Relaxed point defects in Sn2CPO6 (P21/c)

Each is one defect in a periodic cell, named by the atoms that it adds and removes. Nearby atoms may have rearranged, and its site needn't be the most stable one. Unless it was free, the lattice is the bulk crystal's, which may come from another functional.

One P vacancy (C16O96P15Sn32, charge -5), relaxed in r2SCAN:
159
Lattice="9.5046 -5.8989 -0.1027 9.5046 5.8989 -0.1027 2.6075 0 22.0721" pbc="T T T"
O 11.94 -1.058 0.172
O 16.589 -1.284 0.33
C 11.679 -2.28 0.356
C 11.672 3.632 0.379
C 6.696 3.423 0.451
O 2.578 -1.094 0.557
C 6.982 -2.432 0.718
O 7.467 -1.304 0.987
O 10.705 3.136 1.046
Sn 15.291 0.727 1.103
Sn 10.542 0.829 1.054
Sn 10.679 -5.167 1.157
O 5.785 2.926 1.173
O 5.926 -2.897 1.275
O 10.959 -2.769 1.259
Sn 5.858 0.486 1.339
O 17.004 0.907 2.344
O 12.233 1.025 2.316
O 7.566 1.094 2.397
O 2.845 0.935 2.516
O 9.535 -4.02 3.518
O 14.262 1.844 3.504
P 12.741 1.597 3.637
O 9.569 1.939 3.572
P 8.037 -4.355 3.723
P 8.059 1.647 3.726
O 4.818 1.842 3.718
Sn 10.265 -2.021 3.845
Sn 14.999 -2.033 3.819
P 3.302 1.559 3.83
Sn 5.497 -2.064 3.896
Sn 10.267 3.942 3.874
O 12.148 -2.983 4.028
O 12.143 2.974 3.977
O 7.365 -3.017 4.078
O 7.411 2.998 4.079
O 17.374 0.534 4.773
O 7.819 0.606 4.833
O 12.471 0.577 4.758
O 3.029 0.546 4.957
O 14.867 -2.335 5.948
O 5.286 -2.376 6.03
O 10.07 -2.351 5.979
O 10.084 3.588 5.986
O 5.716 0.003 6.832
O 10.46 0.03 6.805
O 15.225 0.054 6.753
Sn 12.355 0.957 6.824
Sn 17.139 0.969 6.815
Sn 7.611 0.958 6.904
O 0.969 0.047 6.961
Sn 2.879 0.95 7.009
P 9.843 -1.348 7.102
P 14.601 -1.318 7.052
P 9.845 4.569 7.131
P 5.092 -1.365 7.152
O 13.077 -1.054 7.212
O 17.836 -1.05 7.237
O 8.327 -1.065 7.312
O 3.581 -1.074 7.401
O 10.367 -1.938 8.421
O 15.083 -1.893 8.393
O 10.359 3.942 8.436
O 5.626 -1.961 8.463
Sn 12.174 -2.254 9.446
Sn 7.398 -2.2 9.538
Sn 12.153 3.619 9.456
O 16.753 0.11 9.641
Sn 7.341 3.688 9.583
O 12.09 0.022 9.661
O 7.216 0.109 9.664
O 2.494 0.057 9.757
O 10.729 1.665 10.347
C 11.098 -5.403 10.421
C 11.129 0.483 10.352
C 6.299 0.568 10.409
C 15.823 0.591 10.355
O 15.451 1.783 10.379
O 10.704 -4.215 10.499
O 5.913 1.756 10.458
O 15.472 -1.598 11.244
O 10.828 -1.709 11.252
O 6.061 -1.623 11.32
C 10.389 -0.526 11.267
C 5.606 -0.447 11.345
C 15.095 -0.397 11.292
O 10.834 4.194 11.301
C 10.428 5.378 11.361
O 9.399 -0.144 11.937
O 19.018 -0.103 12.025
O 14.182 0.038 12.042
O 4.645 -0.075 12.061
Sn 9.291 -3.768 12.557
Sn 13.888 -3.784 12.603
Sn 9.19 2.029 12.562
Sn 13.982 2.271 12.635
O 11.135 1.663 13.286
O 15.899 1.891 13.392
O 11.117 -4.023 13.482
O 6.282 1.781 13.457
O 17.976 0.963 14.351
O 8.472 1.164 14.355
O 13.272 1.181 14.445
O 3.714 1.005 14.486
O 11.544 -0.499 14.625
P 11.689 1.008 14.575
P 11.721 -4.716 14.732
P 16.472 1.306 14.703
Sn 18.689 -1.074 14.843
Sn 13.81 -1.023 14.835
P 7.001 1.339 14.754
O 11.115 5.686 14.925
O 15.819 -0.007 15.099
O 6.467 0.02 15.316
Sn 4.719 -1.203 15.45
O 11.15 1.766 15.772
O 16.442 2.387 15.771
O 6.845 2.45 15.807
O 11.538 -3.817 15.938
Sn 9.044 -1.151 16.871
O 13.453 -0.665 16.863
O 18.603 -0.592 16.885
O 4.161 -0.123 17.174
O 14.129 3.413 17.284
O 9.338 -3.168 17.639
O 14.236 -2.93 17.627
O 9.479 2.936 17.81
Sn 11.298 1.697 17.928
Sn 6.587 2.02 17.887
Sn 16.787 2.268 17.929
Sn 11.113 -4.086 18.003
P 13.454 -1.678 18.018
P 18.395 -1.599 18.039
O 7.325 -1.557 18.122
P 13.578 4.592 18.113
O 16.858 -1.815 18.249
O 12.003 -2.114 18.332
O 9.949 0.072 18.336
O 12.065 4.353 18.436
O 14.041 -0.983 19.254
O 18.921 -0.968 19.331
O 4.777 -1.002 19.511
Sn 7.223 -0.746 20.08
Sn 15.899 -0.606 20.128
Sn 10.794 -0.732 20.191
Sn 11.353 5.15 20.301
O 9.049 -1.691 20.469
O 15.734 -2.833 20.576
O 10.889 2.878 20.763
O 15.955 3.054 20.78
O 11.393 -3.077 21.289
C 14.931 -3.274 21.446
O 14.52 1.482 21.44
C 14.99 2.671 21.465
O 9.646 1.238 21.612
O 19.267 1.348 21.588
C 10.013 2.453 21.551
O 5.122 1.416 21.678
C 10.321 -3.399 21.828

One P vacancy (C16O96P15Sn32, charge -2, atomic moments summing to 0.8 μB), loosely relaxed in r2SCAN:
159
Lattice="9.5046 -5.8989 -0.1027 9.5046 5.8989 -0.1027 2.6075 0 22.0721" pbc="T T T"
O 12.049 -1.086 0.139
C 11.742 -2.301 0.244
O 16.633 -1.085 0.314
O 2.71 -0.985 0.297
C 11.843 3.726 0.274
C 6.594 -2.428 0.498
C 6.821 3.601 0.501
O 7.182 -1.326 0.577
O 10.887 -2.788 1.031
O 10.99 3.258 1.092
Sn 10.72 -5.109 1.163
O 5.919 3.093 1.224
O 5.782 -2.904 1.344
Sn 15.213 0.645 1.344
Sn 10.568 1.015 1.303
Sn 5.835 0.701 1.369
O 17.058 0.99 2.278
O 12.313 1.045 2.421
O 7.586 0.946 2.518
O 2.887 1.016 2.467
O 9.614 -4.009 3.434
O 9.65 1.964 3.414
O 14.354 1.844 3.584
P 8.111 -4.313 3.679
O 4.867 1.886 3.67
P 3.346 1.619 3.802
P 8.16 1.614 3.759
P 12.833 1.609 3.753
Sn 10.301 -1.984 3.853
Sn 15.099 -2.019 3.905
Sn 10.375 3.986 3.946
O 7.473 -2.963 4.044
O 12.203 -2.919 3.989
Sn 5.579 -2.027 3.971
O 7.503 2.959 4.096
O 12.231 2.983 4.085
O 17.434 0.563 4.712
O 3.065 0.595 4.91
O 8.084 0.634 4.931
O 12.555 0.577 4.851
O 10.078 -2.349 5.937
O 14.878 -2.407 5.984
O 10.095 3.532 6.001
O 5.407 -2.417 6.072
O 15.276 -0.014 6.735
O 5.797 -0.018 6.823
Sn 17.17 0.95 6.782
O 1.023 -0.004 6.927
O 10.524 -0.019 6.863
Sn 12.411 0.922 6.93
Sn 2.932 0.922 6.994
Sn 7.692 0.94 6.986
P 9.888 -1.394 7.114
P 14.66 -1.375 7.09
P 9.886 4.536 7.138
P 5.157 -1.376 7.162
O 3.637 -1.097 7.338
O 13.141 -1.102 7.309
O 17.879 -1.07 7.257
O 8.38 -1.102 7.373
O 10.424 -2.065 8.387
O 15.18 -1.947 8.415
O 10.4 3.919 8.446
O 5.644 -1.94 8.507
Sn 12.228 -2.273 9.421
Sn 7.437 -2.264 9.509
Sn 12.186 3.567 9.473
Sn 7.478 3.697 9.55
O 7.291 0.039 9.724
O 12.038 -0.025 9.666
O 16.781 0.077 9.666
O 2.559 0.006 9.795
C 11.102 0.429 10.396
C 15.83 0.51 10.382
O 10.724 1.618 10.431
O 15.417 1.689 10.416
C 11.157 -5.462 10.452
O 10.756 -4.27 10.522
C 6.41 0.484 10.511
O 6.045 1.681 10.613
O 10.808 -1.775 11.261
O 15.55 -1.691 11.268
C 10.38 -0.59 11.314
C 15.126 -0.509 11.305
O 10.871 4.139 11.334
O 6.098 -1.727 11.358
C 5.73 -0.532 11.445
C 10.479 5.327 11.395
O 9.418 -0.212 12.028
O 14.173 -0.109 12.031
O 19.079 -0.134 12.06
O 4.845 -0.106 12.239
Sn 9.377 -3.76 12.42
Sn 14.065 -3.753 12.454
Sn 13.965 2.105 12.506
Sn 9.212 1.968 12.628
O 15.877 1.78 13.29
O 11.181 -4.006 13.432
O 11.116 1.577 13.397
O 6.344 1.966 13.606
O 17.943 0.984 14.402
O 3.73 0.923 14.484
O 8.479 1.132 14.507
O 13.267 1.062 14.465
P 16.42 1.268 14.635
P 11.733 -4.682 14.697
P 11.699 1.049 14.723
Sn 18.656 -1.038 14.804
P 6.995 1.304 14.833
Sn 13.806 -1.057 14.945
Sn 4.54 -1.053 15.01
O 11.077 5.758 14.967
O 11.402 -0.395 15.073
O 6.396 -0.077 15.14
O 15.797 -0.047 15.085
O 16.252 2.402 15.661
O 11.322 2.036 15.834
O 11.638 -3.728 15.873
O 6.801 2.241 16.042
Sn 8.941 -1.215 16.754
O 18.585 -0.694 16.898
O 13.683 -0.778 17.02
O 4.206 -0.519 17.019
O 9.227 -3.133 17.311
Sn 16.431 2.196 17.754
Sn 11.002 -4.015 17.864
O 14.188 -3.114 17.89
Sn 11.282 1.7 17.92
O 9.438 2.82 17.856
O 14.224 3.078 17.852
P 18.351 -1.699 18.028
O 7.237 -1.582 18.034
O 9.793 -0.02 18.117
Sn 6.566 2.005 18.076
P 13.56 4.412 18.1
O 16.809 -1.936 18.202
P 13.45 -1.782 18.154
O 11.961 -2.132 18.3
O 12.081 4.256 18.497
O 18.84 -1.088 19.346
O 13.947 -1.139 19.461
O 4.678 -0.742 19.461
Sn 6.65 -0.694 19.747
Sn 15.842 -0.576 20.204
Sn 10.281 -0.534 20.201
O 9.815 -2.771 20.252
Sn 11.215 5.277 20.264
O 15.927 3.198 20.499
O 15.972 -2.821 20.615
O 8.231 -0.211 20.713
O 11.122 3.08 20.918
C 9.457 -3.315 21.337
C 15.079 2.746 21.341
C 15.092 -3.289 21.39
O 18.793 1.347 21.387
O 14.731 1.551 21.437
O 5.273 1.398 21.561
C 10.257 2.633 21.715
O 10.019 1.41 21.896

One P vacancy (C16O96P15Sn32, charge -4, atomic moments summing to 0.8 μB), loosely relaxed in r2SCAN:
159
Lattice="9.5046 -5.8989 -0.1027 9.5046 5.8989 -0.1027 2.6075 0 22.0721" pbc="T T T"
O 12.013 -1.057 0.175
C 11.692 -2.267 0.305
O 16.714 -1.134 0.411
C 11.791 3.702 0.391
O 2.631 -0.999 0.482
C 6.872 3.553 0.493
C 6.728 -2.533 0.63
O 7.367 -1.474 0.827
O 10.854 -2.742 1.114
Sn 5.953 0.473 1.075
O 5.917 3.013 1.107
O 10.898 3.187 1.135
Sn 10.686 -5.133 1.179
Sn 10.629 0.899 1.159
Sn 15.26 0.522 1.293
O 5.794 -2.98 1.361
O 17.045 0.946 2.326
O 12.304 0.991 2.401
O 7.572 0.874 2.481
O 2.851 1.015 2.484
O 9.571 -4.006 3.5
O 9.609 1.896 3.467
O 14.302 1.818 3.629
P 8.071 -4.328 3.717
P 8.111 1.54 3.723
P 12.781 1.576 3.733
Sn 15.071 -2.086 3.843
P 3.3 1.6 3.823
O 4.816 1.853 3.752
Sn 5.517 -2.058 3.936
Sn 10.266 -1.988 3.86
Sn 10.279 3.904 3.897
O 12.152 -2.937 4.019
O 12.16 2.949 4.041
O 7.408 -2.988 4.069
O 7.452 2.895 4.06
O 12.478 0.554 4.84
O 17.397 0.554 4.76
O 2.985 0.566 4.921
O 7.985 0.571 4.913
O 14.902 -2.352 5.963
O 10.04 -2.331 5.969
O 10.057 3.546 6.006
O 5.363 -2.378 6.082
O 5.739 0.023 6.844
O 15.238 0.043 6.761
Sn 17.146 0.971 6.808
O 0.972 0.015 6.939
O 10.477 0.015 6.864
Sn 12.376 0.932 6.901
Sn 7.641 0.971 6.941
Sn 2.875 0.938 6.98
P 9.845 -1.36 7.127
P 14.632 -1.336 7.066
P 9.848 4.545 7.141
P 5.122 -1.347 7.174
O 13.105 -1.089 7.247
O 17.842 -1.061 7.275
O 3.6 -1.077 7.378
O 8.338 -1.066 7.384
O 10.381 -2.007 8.413
O 15.125 -1.908 8.403
O 10.379 3.938 8.449
O 5.627 -1.905 8.516
Sn 12.193 -2.287 9.42
Sn 12.194 3.615 9.44
Sn 7.425 -2.197 9.526
O 12.085 -0.023 9.648
Sn 7.406 3.712 9.552
O 7.25 0.111 9.713
O 16.768 0.101 9.666
O 2.539 0.05 9.776
C 11.125 -5.42 10.424
C 11.143 0.447 10.358
C 15.822 0.563 10.372
O 10.765 1.636 10.367
O 15.439 1.752 10.401
O 10.71 -4.236 10.482
C 6.339 0.551 10.469
O 5.933 1.736 10.526
O 15.469 -1.635 11.238
O 10.829 -1.742 11.255
C 10.402 -0.556 11.28
C 15.083 -0.438 11.286
O 10.881 4.184 11.322
O 6.092 -1.646 11.365
C 5.675 -0.464 11.419
C 10.462 5.364 11.372
O 9.426 -0.163 11.964
O 19.047 -0.114 12.03
O 14.146 -0.016 12.015
O 4.76 -0.058 12.185
Sn 13.959 -3.706 12.446
Sn 9.312 -3.763 12.499
Sn 9.246 2.033 12.532
Sn 13.973 2.201 12.581
O 11.153 1.605 13.316
O 15.892 1.841 13.34
O 11.151 -4.016 13.431
O 6.316 2.024 13.426
O 17.966 0.996 14.377
O 13.3 1.136 14.444
O 8.455 1.245 14.357
O 3.715 0.983 14.503
P 11.722 1.004 14.622
P 11.705 -4.679 14.71
P 16.44 1.283 14.672
P 6.978 1.441 14.694
Sn 18.658 -1.047 14.821
O 11.528 -0.487 14.797
Sn 13.804 -1.064 14.875
O 11.097 5.729 14.934
O 15.832 -0.062 15.048
Sn 4.588 -0.99 15.084
O 6.369 0.091 15.081
O 16.306 2.36 15.74
O 11.227 1.85 15.788
O 6.797 2.454 15.84
O 11.543 -3.747 15.888
Sn 8.909 -1.223 16.773
O 13.595 -0.786 16.928
O 18.611 -0.643 16.892
O 4.304 -0.473 17.073
O 9.213 -3.157 17.564
O 14.208 3.041 17.72
O 14.247 -3.081 17.789
O 9.425 2.849 17.762
Sn 10.976 -4.049 17.942
Sn 11.246 1.633 17.905
Sn 6.647 2.014 17.899
Sn 16.497 2.233 17.889
P 18.39 -1.668 18.017
P 13.478 -1.785 18.089
P 13.606 4.373 18.103
O 16.846 -1.867 18.228
O 7.244 -1.585 18.187
O 9.884 -0.052 18.213
O 12.011 -2.173 18.333
O 12.079 4.257 18.388
O 18.938 -1.107 19.329
O 14.026 -1.093 19.351
O 4.664 -0.934 19.523
Sn 6.775 -0.599 19.899
Sn 15.918 -0.619 20.138
Sn 10.564 -0.641 20.173
Sn 11.381 5.277 20.165
O 10.163 -2.918 20.441
O 15.87 -2.849 20.634
O 15.991 3.204 20.701
O 8.565 -0.474 20.868
O 11.232 3.099 20.931
C 15.007 -3.275 21.449
C 9.666 -3.418 21.48
O 18.903 1.251 21.498
O 14.754 1.54 21.541
C 15.11 2.751 21.479
O 5.172 1.419 21.668
C 10.366 2.63 21.71
O 10.177 1.393 21.873

One O vacancy (C16O95P16Sn32, charge +2), loosely relaxed in r2SCAN:
159
Lattice="9.5046 -5.8989 -0.1027 9.5046 5.8989 -0.1027 2.6075 0 22.0721" pbc="T T T"
O 16.626 -1.278 0.215
C 11.574 -2.453 0.335
O 7.151 -1.293 0.333
O 11.951 -1.255 0.263
C 11.532 3.438 0.335
C 6.747 -2.482 0.398
O 2.417 -1.265 0.393
C 6.762 3.419 0.387
O 10.674 -2.885 1.105
O 10.636 2.997 1.104
O 5.838 -2.905 1.163
O 5.888 2.968 1.177
Sn 10.429 -5.154 1.396
Sn 10.424 0.721 1.385
Sn 15.146 0.71 1.368
Sn 5.681 0.702 1.451
O 17.007 0.986 2.292
O 7.522 0.948 2.41
O 12.263 0.977 2.352
O 2.766 0.972 2.457
O 9.569 -4.038 3.436
O 9.584 1.846 3.434
O 14.323 1.854 3.404
O 4.827 1.842 3.514
P 8.053 -4.316 3.694
P 8.074 1.559 3.702
P 12.807 1.575 3.654
Sn 15.068 -2.028 3.828
P 3.311 1.57 3.757
Sn 10.304 3.89 3.847
Sn 5.548 -2.002 3.906
Sn 10.313 -2.006 3.853
O 7.438 -2.956 4.045
O 12.197 -2.969 4.002
O 12.19 2.934 4.002
O 7.45 2.915 4.053
O 17.376 0.563 4.722
O 7.906 0.544 4.838
O 12.625 0.552 4.782
O 3.117 0.548 4.885
O 10.067 -2.39 5.929
O 14.843 -2.401 5.918
O 10.051 3.506 5.921
O 5.31 -2.368 5.987
O 10.506 -0.011 6.731
O 15.233 -0.004 6.697
O 0.966 -0.006 6.809
O 5.756 0.019 6.766
Sn 12.399 0.939 6.828
Sn 17.136 0.938 6.771
Sn 2.843 0.966 6.914
Sn 7.651 0.966 6.873
P 14.653 -1.381 7.036
P 9.853 4.528 7.037
P 9.899 -1.378 7.057
P 5.149 -1.344 7.105
O 17.842 -1.105 7.197
O 8.38 -1.098 7.337
O 13.127 -1.119 7.304
O 3.627 -1.063 7.384
O 10.397 3.937 8.35
O 10.45 -1.985 8.358
O 15.198 -1.957 8.354
O 5.706 -1.935 8.411
Sn 12.328 -2.244 9.245
Sn 12.291 3.721 9.168
Sn 7.605 -2.226 9.271
Sn 7.549 3.631 9.38
O 16.937 -0.015 9.647
O 7.404 0.001 9.749
O 12.064 -0.014 9.663
O 2.523 0.053 9.741
C 16.005 0.426 10.363
O 15.66 1.642 10.396
C 11.173 -5.437 10.464
C 6.501 0.423 10.519
C 11.226 0.428 10.486
O 10.803 -4.232 10.562
O 6.136 1.625 10.605
O 10.898 1.644 10.578
O 15.601 -1.747 11.238
O 6.074 -1.794 11.301
O 10.816 -1.762 11.345
C 15.218 -0.546 11.265
O 10.898 4.16 11.322
C 5.76 -0.579 11.428
C 10.523 5.359 11.437
C 10.54 -0.539 11.472
Sn 14.061 2.313 11.783
O 14.268 -0.066 11.932
O 19.185 -0.086 12.148
Sn 14.219 -3.705 12.247
O 4.886 -0.12 12.208
Sn 9.545 -3.609 12.311
O 9.75 -0.027 12.309
Sn 9.622 2.318 12.332
O 15.332 2.104 13.428
O 11.234 -3.909 13.481
O 6.493 1.995 13.464
O 11.461 2.109 13.474
O 3.807 1.141 14.63
P 11.811 -4.469 14.786
O 8.506 1.34 14.802
P 6.969 1.518 14.839
P 15.015 1.527 14.8
O 13.403 1.42 14.921
P 11.828 1.66 14.887
O 15.513 0.1 14.955
Sn 14.336 -1.678 15.12
Sn 4.555 -0.882 15.09
Sn 9.318 -0.676 15.13
O 11.169 -5.807 15.199
Sn 9.801 4.421 15.178
O 6.399 0.159 15.259
O 11.226 0.333 15.285
O 11.64 -3.439 15.905
O 15.499 2.465 15.872
O 6.556 2.616 15.889
O 11.488 2.778 15.905
O 18.646 -0.779 16.916
O 13.899 -0.94 16.999
O 4.294 -0.592 17.175
O 9.023 -0.414 17.192
O 9.376 -2.874 17.69
Sn 11.203 -3.92 17.948
Sn 15.971 2.078 17.953
O 14.153 -3.177 18.099
P 18.318 -1.64 18.149
Sn 6.616 1.977 18.077
O 9.426 2.856 18.068
O 14.064 2.98 18.129
P 8.76 -1.555 18.186
Sn 11.396 2.113 18.162
O 16.79 -1.871 18.299
O 7.233 -1.82 18.333
P 13.566 -1.764 18.253
P 13.517 4.412 18.274
O 12.035 -1.944 18.426
O 11.981 4.182 18.465
O 18.788 -0.923 19.41
O 14.065 -1.015 19.487
O 9.284 -1.132 19.563
O 4.535 -0.807 19.643
Sn 11.115 -0.805 20.533
Sn 15.888 -0.697 20.477
Sn 11.085 5.253 20.56
O 15.769 -3.019 20.695
Sn 6.364 -0.67 20.654
O 10.913 2.895 20.699
O 15.69 2.913 20.655
O 10.952 -3.076 20.778
C 14.813 2.449 21.437
C 10.03 -3.495 21.531
C 14.877 -3.46 21.473
O 19.123 1.218 21.485
O 14.441 1.252 21.501
C 10.046 2.426 21.494
O 9.686 1.228 21.572
O 5.001 1.243 21.667

One O vacancy (C16O95P16Sn32, charge -2), loosely relaxed in r2SCAN:
159
Lattice="9.5046 -5.8989 -0.1027 9.5046 5.8989 -0.1027 2.6075 0 22.0721" pbc="T T T"
O 16.708 -1.25 0.247
C 11.646 -2.675 0.325
O 2.276 -1.322 0.344
O 7.108 -1.292 0.305
O 11.914 -1.301 0.295
C 11.453 3.361 0.339
C 6.706 -2.479 0.369
C 6.832 3.45 0.426
Sn 10.547 -4.512 1.045
O 5.802 -2.916 1.137
O 10.626 2.869 1.143
Sn 10.625 0.292 1.177
O 5.964 3.01 1.23
Sn 15.209 0.693 1.352
Sn 5.668 0.755 1.429
O 12.308 0.844 2.349
O 17.014 1.07 2.334
O 7.469 0.886 2.473
O 2.635 0.901 2.555
O 9.528 -3.87 3.539
O 4.762 1.816 3.501
O 14.288 1.814 3.474
P 12.768 1.502 3.648
O 9.508 1.783 3.618
P 8.036 -4.227 3.739
Sn 14.987 -2.073 3.839
P 3.25 1.518 3.789
P 8.004 1.503 3.769
Sn 10.221 3.804 3.778
Sn 5.434 -2.027 3.942
Sn 10.357 -1.954 3.956
O 12.12 2.855 3.952
O 12.175 -3.01 4.095
O 7.335 -2.913 4.114
O 7.34 2.856 4.094
O 17.39 0.619 4.748
O 12.56 0.506 4.806
O 7.761 0.486 4.906
O 3.14 0.525 4.959
O 14.768 -2.402 5.949
O 5.246 -2.345 6.047
O 10.077 -2.313 6.016
O 10.094 3.572 5.96
O 15.238 -0.01 6.68
O 10.474 0.056 6.845
Sn 12.386 0.982 6.85
Sn 17.129 0.961 6.794
O 0.967 0.05 6.919
O 5.706 0.012 6.898
Sn 7.6 0.962 6.934
Sn 2.871 0.979 6.985
P 14.61 -1.36 7.052
P 9.874 4.559 7.089
P 5.084 -1.357 7.194
P 9.867 -1.317 7.155
O 17.853 -1.073 7.237
O 13.102 -1.054 7.33
O 8.349 -1.062 7.402
O 3.576 -1.064 7.472
O 15.169 -1.931 8.366
O 10.397 3.96 8.412
O 5.643 -1.986 8.48
O 10.408 -1.934 8.453
Sn 7.481 -2.227 9.449
Sn 12.243 -2.169 9.42
Sn 7.517 3.702 9.406
Sn 12.216 3.712 9.404
O 16.823 0.071 9.629
O 7.299 0.049 9.733
O 12.029 0.105 9.687
O 2.531 0.091 9.802
C 15.92 0.499 10.402
C 11.14 -5.364 10.472
C 6.417 0.493 10.52
C 11.13 0.539 10.464
O 10.741 1.728 10.54
O 15.531 1.689 10.48
O 10.773 -4.167 10.554
O 6.051 1.689 10.608
O 10.845 -1.664 11.332
O 15.63 -1.704 11.265
C 15.239 -0.515 11.339
O 10.811 4.231 11.318
O 6.102 -1.711 11.373
C 10.455 -0.473 11.407
C 10.443 5.427 11.404
C 5.732 -0.515 11.46
O 14.332 -0.086 12.108
O 19.056 -0.033 12.081
O 4.846 -0.076 12.245
O 9.554 -0.045 12.181
Sn 14.15 -3.7 12.44
Sn 14.121 2.181 12.42
Sn 9.369 -3.665 12.507
Sn 9.351 2.223 12.52
O 11.222 -3.926 13.444
O 15.968 1.924 13.363
O 11.212 1.97 13.441
O 6.466 1.974 13.528
O 18.025 1.085 14.445
O 13.278 1.062 14.458
O 3.783 1.069 14.569
O 8.528 1.097 14.558
P 11.777 -4.539 14.74
P 11.766 1.35 14.736
P 16.501 1.354 14.691
P 7.007 1.367 14.839
Sn 18.757 -0.95 14.904
O 20.657 -0.005 14.947
Sn 14.003 -0.98 14.951
Sn 9.241 -0.95 14.988
O 11.15 -0.021 15.036
O 15.901 -0.022 15.013
Sn 4.518 -0.971 15.062
O 6.413 -0.024 15.114
O 16.287 2.37 15.8
O 11.607 -3.537 15.876
O 11.596 2.344 15.876
O 6.807 2.345 15.976
O 18.604 -0.52 16.943
O 9.095 -0.543 17.03
O 13.712 -0.545 16.976
O 4.261 -0.523 17.092
O 9.517 -2.922 17.82
O 14.224 -2.878 17.816
O 9.511 2.993 17.829
O 14.232 3.02 17.808
Sn 16.116 2.049 17.946
Sn 11.385 -3.883 17.976
Sn 11.381 2.042 17.985
P 18.368 -1.552 18.065
P 13.594 4.373 18.145
O 16.858 -1.829 18.219
P 8.854 -1.572 18.152
P 13.589 -1.524 18.156
Sn 6.604 2.071 18.155
O 7.349 -1.86 18.304
O 12.078 -1.849 18.418
O 12.081 4.065 18.366
O 18.892 -0.958 19.373
O 14.125 -0.857 19.407
O 9.381 -0.968 19.457
O 4.595 -0.881 19.532
Sn 11.185 -0.798 20.483
Sn 11.173 5.202 20.533
O 15.811 -2.955 20.577
O 15.585 2.837 20.636
O 10.886 -3.051 20.717
Sn 15.86 -0.796 20.667
O 10.981 2.9 20.749
Sn 6.281 -0.564 20.776
C 14.744 2.383 21.439
C 9.991 -3.485 21.496
C 14.926 -3.413 21.464
O 14.401 1.163 21.524
O 19.122 1.217 21.469
C 10.106 2.45 21.541
O 5.161 1.149 21.556
O 9.738 1.253 21.63
